Relaxed point defects in CdGeAs2 (I-42d)

Each is one defect in a periodic cell, named by the atoms that it adds and removes. Nearby atoms may have rearranged, and its site needn't be the most stable one. Unless it was free, the lattice is the bulk crystal's, which may come from another functional.

One interstitial Fe atom (As24Cd12FeGe12, charge -4), loosely relaxed in r2SCAN:
49
Lattice="2.9909 -8.9726 -5.6466 2.9909 8.9726 -5.6466 8.9726 -2.9909 5.6466" pbc="T T T"
Cd 5.664 -3.135 -8.31
As 4.002 -5.008 -7.35
As 7.466 -1.39 -7.079
As 4.55 1.419 -7.029
Cd 3.197 -2.975 -5.903
Ge 5.919 -5.74 -5.812
Cd 3.119 -8.824 -5.674
Cd 9.129 -3.021 -5.728
Ge 6.068 0.038 -5.672
Ge 11.972 0.026 -5.605
Cd 3.1 3.074 -5.544
As 4.787 -7.369 -4.266
As 4.734 -1.493 -4.292
As 7.426 -4.453 -4.241
As 13.441 -4.255 -4.166
As 10.589 -1.39 -4.173
As 7.316 1.605 -4.239
As 4.689 4.634 -4.142
Cd 3.033 -5.931 -2.895
Ge 6.097 -2.972 -2.876
Ge 5.968 -8.959 -2.829
Ge 11.983 -2.87 -2.814
Cd 3.125 -0.03 -2.848
Cd 8.906 0.101 -2.775
Ge 6.031 3.111 -2.766
Cd 8.984 -5.965 -2.729
Cd 8.803 5.911 -2.561
As 10.627 1.636 -1.476
As 4.436 1.792 -1.477
As 4.538 -4.256 -1.442
As 10.523 -4.255 -1.424
As 1.55 -1.624 -1.431
As 7.482 -1.619 -1.383
As 10.385 -10.302 -1.334
As 7.449 -7.631 -1.349
As 7.621 4.062 -1.206
Cd 5.894 0.134 -0.09
Ge 3.042 -2.932 0.022
Ge 9.048 -2.913 0.013
Cd 6.055 -5.852 0.058
Ge 9.579 2.636 0.473
As 10.411 -7.374 1.296
As 4.379 -1.441 1.445
As 7.567 1.584 1.396
As 7.696 -4.367 1.496
As 10.406 -1.469 1.498
Fe 9.819 0.689 1.729
Ge 7.892 -0.812 1.909
Ge 9.058 -5.964 2.746

One interstitial Fe atom (As24Cd12FeGe12, charge -3, atomic moments summing to 1.6 μB), loosely relaxed in r2SCAN:
49
Lattice="2.9909 -8.9726 -5.6466 2.9909 8.9726 -5.6466 8.9726 -2.9909 5.6466" pbc="T T T"
Cd 5.917 -2.967 -8.274
As 4.346 -4.817 -7.289
As 7.567 -1.317 -6.996
As 4.594 1.381 -7.042
Ge 5.99 -5.837 -5.783
Cd 3.145 -3.022 -5.836
Cd 9.133 -2.991 -5.595
Ge 6.067 0.033 -5.626
Cd 3.139 2.978 -5.53
As 7.333 -4.41 -4.25
As 4.658 -1.464 -4.29
As 4.799 -7.383 -4.244
As 13.473 -4.333 -4.192
As 7.365 1.574 -4.222
As 4.701 4.593 -4.153
As 10.666 -1.406 -4.122
Cd 3.058 -5.934 -2.88
Ge 6 -2.935 -2.874
Cd 2.997 0.031 -2.907
Ge 6.027 -8.946 -2.826
Ge 12.057 -2.936 -2.825
Ge 6.046 3.053 -2.797
Cd 8.877 -5.88 -2.716
Cd 8.995 0.106 -2.731
Cd 8.954 5.907 -2.646
As 1.553 -1.659 -1.465
As 7.474 -1.619 -1.458
As 4.444 1.737 -1.528
As 4.542 -4.278 -1.419
As 10.547 -4.293 -1.445
As 10.466 -10.338 -1.276
As 7.482 -7.643 -1.322
As 10.596 1.636 -1.329
As 7.587 4.179 -1.259
Ge 9.038 -2.936 -0.078
Cd 5.838 0.013 -0.14
Ge 9.029 -8.98 0.042
Ge 3.028 -2.951 0.005
Cd 0.188 0.076 0.001
Cd 6.065 -5.879 0.061
Ge 9.197 2.885 0.234
As 10.411 -7.417 1.336
As 7.748 -4.398 1.435
As 10.279 -1.452 1.427
As 7.355 1.579 1.405
As 4.358 -1.496 1.461
Fe 9.658 0.824 1.646
Ge 7.767 -0.795 1.989
Ge 9.018 -6.008 2.768

One interstitial Fe atom (As24Cd12FeGe12, charge -1, atomic moments summing to 2.7 μB), loosely relaxed in r2SCAN:
49
Lattice="2.9909 -8.9726 -5.6466 2.9909 8.9726 -5.6466 8.9726 -2.9909 5.6466" pbc="T T T"
Ge 8.933 0.058 -8.434
Cd 5.937 3.112 -8.283
Cd 5.944 -3.027 -8.193
As 7.527 -1.307 -6.99
As 4.477 1.323 -7
As 4.368 -4.695 -6.944
Cd 9.253 -2.914 -5.792
Ge 5.873 -6.101 -5.642
Cd 2.96 -2.901 -5.585
Cd 14.911 -2.945 -5.574
Ge 5.979 -0.019 -5.627
Cd 2.97 2.943 -5.553
Ge 5.824 5.944 -5.544
As 7.663 -4.761 -4.677
As 7.312 1.489 -4.264
As 4.807 -1.603 -4.235
As 10.656 -1.421 -4.156
As 4.536 -7.421 -4.086
As 13.367 -4.489 -4.077
As 4.509 4.497 -4.087
Ge 6.143 -3.288 -2.936
Cd 3.02 -0.249 -2.927
Ge 5.941 2.949 -2.897
Cd 9.019 -6.045 -2.812
Ge 11.968 -2.974 -2.788
Ge 11.923 3.033 -2.791
Cd 8.916 0.036 -2.733
As 4.323 1.591 -1.484
As 7.793 4.359 -1.529
As 10.444 -10.243 -1.363
As 7.442 -7.585 -1.367
As 10.439 -4.298 -1.418
As 7.448 -1.711 -1.447
As 10.51 1.643 -1.362
As 4.408 -4.135 -1.335
As 1.426 -1.63 -1.344
Fe 6.145 2.985 -0.557
Cd 5.887 -0.078 -0.109
Ge 8.957 -8.897 0.041
Cd 5.863 -5.89 -0.048
Ge 8.959 -2.957 -0.011
Ge 9.112 3.037 0.053
As 7.622 1.497 1.285
As 7.623 -4.479 1.371
As 4.192 -1.441 1.413
As 10.289 -7.416 1.475
As 10.301 -1.564 1.495
Cd 6.082 -2.764 2.637
Ge 8.959 0.001 2.812

One interstitial Fe atom (As24Cd12FeGe12, charge +1, atomic moments summing to 2.9 μB), relaxed in r2SCAN:
49
Lattice="2.9909 -8.9726 -5.6466 2.9909 8.9726 -5.6466 8.9726 -2.9909 5.6466" pbc="T T T"
Cd 5.98 -0.016 -11.246
Cd 6.012 -2.993 -8.434
Cd 5.968 3.029 -8.437
As 4.454 -4.631 -7.065
As 4.507 1.306 -7.052
As 7.501 -1.32 -7.046
Fe 8.726 -5.854 -5.83
Cd 9.024 -2.944 -5.651
Ge 5.997 -0.007 -5.651
Ge 5.856 -6.002 -5.643
Cd 3.041 2.949 -5.617
As 7.267 -4.542 -4.288
As 4.69 -1.516 -4.254
As 4.615 -7.489 -4.173
As 13.301 -4.498 -4.185
As 10.654 -1.488 -4.208
As 7.341 1.477 -4.248
As 4.669 4.506 -4.237
Cd 2.916 -0.131 -2.917
Ge 6.016 2.998 -2.905
Ge 5.993 -8.963 -2.81
Cd 8.998 -5.986 -2.815
Ge 6.017 -2.955 -2.8
Ge 11.962 -3 -2.804
Cd 8.995 0.01 -2.8
Ge 11.969 2.992 -2.814
As 4.405 1.644 -1.493
As 10.487 -10.294 -1.357
As 7.502 -7.644 -1.404
As 4.521 -4.311 -1.407
As 10.446 -4.302 -1.394
As 1.483 -1.678 -1.372
As 7.498 -1.637 -1.382
As 10.537 1.622 -1.398
As 7.556 4.268 -1.41
Ge 8.981 -8.963 0.014
Cd 6.009 -5.981 0.002
Cd 11.939 -5.969 0.009
Ge 3.015 -2.995 -0.013
Ge 8.953 -2.989 0.027
Cd 5.948 0.002 -0.016
Ge 9.075 2.95 0.006
As 10.298 -7.463 1.429
As 4.306 -1.477 1.415
As 10.292 -1.488 1.423
As 7.649 1.496 1.378
As 7.628 -4.483 1.452
Cd 6.009 -2.892 2.809
Ge 8.963 -0.016 2.84

One interstitial Fe atom (As24Cd12FeGe12, charge +3, atomic moments summing to 4.2 μB), relaxed in r2SCAN:
49
Lattice="2.9909 -8.9726 -5.6466 2.9909 8.9726 -5.6466 8.9726 -2.9909 5.6466" pbc="T T T"
Cd 6.007 -0.017 -11.255
Cd 5.994 -2.987 -8.514
Cd 5.95 3.018 -8.451
As 4.454 -4.601 -7.099
As 7.455 -1.321 -7.096
As 4.486 1.316 -7.062
Ge 5.858 -5.989 -5.67
Cd 9.002 -2.867 -5.678
Ge 5.975 -0.01 -5.673
Fe 8.992 -5.982 -5.575
Cd 2.979 -2.991 -5.605
Ge 11.958 0.024 -5.61
As 7.329 -4.53 -4.322
As 7.33 1.464 -4.279
As 4.641 4.506 -4.301
As 4.623 -7.47 -4.194
As 13.276 -4.465 -4.214
As 4.71 -1.531 -4.246
As 10.642 -1.479 -4.21
Ge 5.978 2.983 -2.984
Cd 2.972 -0.099 -2.866
Ge 5.977 -8.958 -2.821
Ge 6.018 -2.961 -2.762
Ge 11.947 -2.986 -2.81
Cd 8.976 0.017 -2.832
Cd 8.973 -5.989 -2.675
As 7.462 -7.662 -1.381
As 4.516 -4.336 -1.422
As 10.475 -4.304 -1.37
As 1.49 -1.667 -1.387
As 7.551 -1.668 -1.393
As 10.496 1.639 -1.433
As 4.499 1.711 -1.419
As 7.463 4.275 -1.436
As 10.454 -10.3 -1.329
Cd 6.001 -5.969 0.01
Ge 3.016 -2.993 -0.042
Cd 5.954 -0.124 -0.006
Cd 11.965 -0.032 -0.017
Ge 9.073 2.989 -0.027
Ge 8.975 -3.011 0.062
As 7.629 1.529 1.345
As 10.289 -7.458 1.435
As 4.278 -1.501 1.429
As 10.302 -1.47 1.436
As 7.622 -4.491 1.457
Ge 8.979 -5.971 2.831
Cd 6.022 -2.888 2.796
Ge 8.956 -0.064 2.893
